Relaxed surfaces of Mg4Se3Te (R-3m)

Miller indices refer to the conventional cell with roughly a = 4.0 Å, c = 77.7 Å. A slab's termination, or an adsorbate's site, needn't be the most stable one. Unless it was free, the lattice is the bulk crystal's, which may come from another functional.

A (1 0 -1 16) slab (32 Mg, 24 Se and 8 Te atoms), relaxed in r2SCAN with the first 32 atoms held:
64
Lattice="3.9562 0 0 0 31.6567 0 0 0 23.0923" pbc="T T F"
Mg 1.978 25.993 9.958
Se 0 27.925 9.991
Mg 1.978 29.859 10.022
Se 0 0.137 10.053
Mg 1.978 2.071 10.085
Se 0 4.006 10.116
Mg 1.978 5.94 10.147
Mg 1.978 21.768 10.147
Te 0 23.878 10.055
Se 0 7.874 10.179
Mg 1.978 9.808 10.21
Se 0 11.743 10.241
Te 0 19.659 10.24
Mg 1.978 13.677 10.272
Se 0 15.612 10.303
Mg 1.978 17.543 10.337
Mg 0 0.18 12.82
Mg 0 27.971 12.756
Se 1.978 29.902 12.789
Se 1.978 2.115 12.851
Mg 0 4.049 12.882
Se 1.978 5.983 12.914
Mg 0 7.918 12.945
Mg 0 23.746 12.945
Te 1.978 25.855 12.852
Se 1.978 9.852 12.976
Mg 0 11.786 13.008
Se 1.978 13.72 13.039
Te 1.978 21.636 13.038
Mg 0 15.655 13.07
Se 1.978 17.59 13.101
Mg 0 19.521 13.135
Te 1.978 21.807 7.005
Te 1.978 17.57 7.176
Se 1.978 25.966 7.185
Se 1.978 29.874 7.239
Se 1.978 2.102 7.298
Mg 0 23.988 7.271
Se 1.978 5.968 7.36
Se 1.978 9.817 7.421
Mg 0 19.694 7.383
Mg 0 27.927 7.388
Mg 0 0.164 7.454
Mg 0 4.034 7.518
Se 1.978 13.635 7.503
Mg 0 7.888 7.58
Mg 0 11.722 7.646
Mg 0 15.518 7.64
Mg 1.978 2.136 15.447
Mg 1.978 5.969 15.513
Mg 1.978 29.996 15.452
Se 0 0.222 15.589
Mg 1.978 9.823 15.575
Mg 1.978 13.694 15.638
Se 0 4.041 15.671
Se 0 7.889 15.733
Mg 1.978 17.587 15.704
Mg 1.978 25.82 15.71
Se 0 11.756 15.794
Mg 1.978 21.526 15.822
Se 0 15.64 15.854
Se 0 19.548 15.907
Te 0 27.944 15.916
Te 0 23.707 16.087

A (1 0 -1 10) slab (64 Mg, 48 Se and 16 Te atoms), relaxed in r2SCAN with the first 44 atoms held:
128
Lattice="7.9125 0 0 0 28.2608 0 0 0 26.8559" pbc="T T F"
Se 1.978 0.527 11.36
Se 5.934 0.527 11.36
Se 0 14.262 11.535
Se 3.956 14.262 11.535
Mg 0 2.417 11.773
Mg 3.956 2.417 11.773
Mg 1.978 16.151 11.949
Mg 5.934 16.151 11.949
Se 1.978 4.307 12.187
Se 5.934 4.307 12.187
Se 0 18.042 12.362
Se 3.956 18.042 12.362
Mg 0 6.197 12.601
Mg 3.956 6.197 12.601
Mg 1.978 19.928 12.777
Mg 5.934 19.928 12.777
Se 1.978 8.087 13.014
Se 5.934 8.087 13.014
Te 0 22.021 13.101
Te 3.956 22.021 13.101
Mg 0 9.977 13.428
Mg 3.956 9.977 13.428
Mg 1.978 24.107 13.428
Mg 5.934 24.107 13.428
Se 1.978 11.866 13.842
Se 5.934 11.866 13.842
Te 0 26.193 13.755
Te 3.956 26.193 13.755
Mg 1.978 0.025 14.079
Mg 5.934 0.025 14.079
Mg 0 13.756 14.255
Mg 3.956 13.756 14.255
Se 0 1.912 14.494
Se 3.956 1.912 14.494
Se 1.978 15.646 14.669
Se 5.934 15.646 14.669
Mg 1.978 3.802 14.907
Mg 5.934 3.802 14.907
Mg 0 17.536 15.083
Mg 3.956 17.536 15.083
Se 0 5.692 15.321
Se 3.956 5.692 15.321
Se 1.978 19.426 15.496
Se 5.934 19.426 15.496
Te 0.108 23.728 6.902
Te 3.857 23.741 6.892
Mg 5.935 22.137 7.145
Se 1.997 9.407 7.617
Se 5.919 9.418 7.617
Mg 7.91 8.029 7.695
Mg 5.938 25.514 7.821
Mg 1.985 25.678 7.942
Mg 0.005 11.134 8.241
Mg 3.952 11.117 8.236
Se 3.961 27.522 8.231
Se 7.905 27.506 8.227
Se 1.989 13.026 8.409
Se 5.925 13.032 8.407
Mg 1.959 1.049 8.826
Mg 5.954 1.057 8.823
Se 3.958 2.972 9.015
Se 7.911 2.988 9.031
Mg 3.966 14.791 9.008
Mg 7.902 14.79 9.003
Se 1.976 16.67 9.211
Se 5.937 16.706 9.238
Te 5.932 20.552 9.371
Mg 2.049 4.749 9.637
Mg 5.864 4.749 9.634
Mg 0.046 18.446 9.716
Mg 3.909 18.445 9.72
Te 1.978 20.548 9.733
Mg 0.102 22.767 9.699
Mg 3.851 22.769 9.692
Se -0.001 6.603 9.759
Se 3.958 6.669 9.922
Mg 2.094 8.636 10.23
Mg 5.819 8.639 10.23
Te 5.932 24.634 10.544
Te 1.979 24.736 10.584
Se 0 10.482 10.808
Se 3.957 10.537 10.8
Mg 3.981 26.883 10.891
Mg 7.886 26.877 10.896
Mg 1.957 12.395 11.095
Mg 5.956 12.394 11.097
Mg 1.999 7.559 15.759
Mg 5.913 7.558 15.761
Se 3.956 9.471 16.047
Mg 0.025 21.331 15.965
Mg 3.93 21.337 15.96
Se 0 9.417 16.056
Te 5.935 23.479 16.272
Te 1.976 23.58 16.311
Mg 1.863 11.315 16.626
Mg 6.051 11.317 16.626
Se 0.001 13.284 16.934
Mg 4.002 1.507 17.14
Mg 7.865 1.509 17.136
Se 3.956 13.351 17.097
Te 5.934 27.666 17.123
Mg 1.908 15.204 17.222
Mg 6.005 15.204 17.219
Mg 4.059 25.447 17.156
Mg 7.807 25.445 17.164
Te 1.975 27.662 17.485
Se 1.981 3.248 17.618
Se 5.932 3.284 17.645
Mg 0.01 5.162 17.848
Se 0.002 16.981 17.841
Se 3.955 16.965 17.825
Mg 3.946 5.163 17.853
Mg 1.997 18.896 18.033
Mg 5.915 18.904 18.029
Se 1.968 6.922 18.449
Se 5.945 6.927 18.447
Mg 3.962 8.819 18.615
Mg 7.909 8.836 18.62
Se 0.005 20.692 18.625
Se 3.949 20.708 18.629
Mg 5.941 22.537 18.914
Mg 1.982 22.7 19.035
Se 1.963 10.536 19.239
Se 5.953 10.546 19.239
Mg 3.954 11.924 19.161
Mg 1.978 26.077 19.711
Te 4.065 24.486 19.954
Te 7.813 24.473 19.964
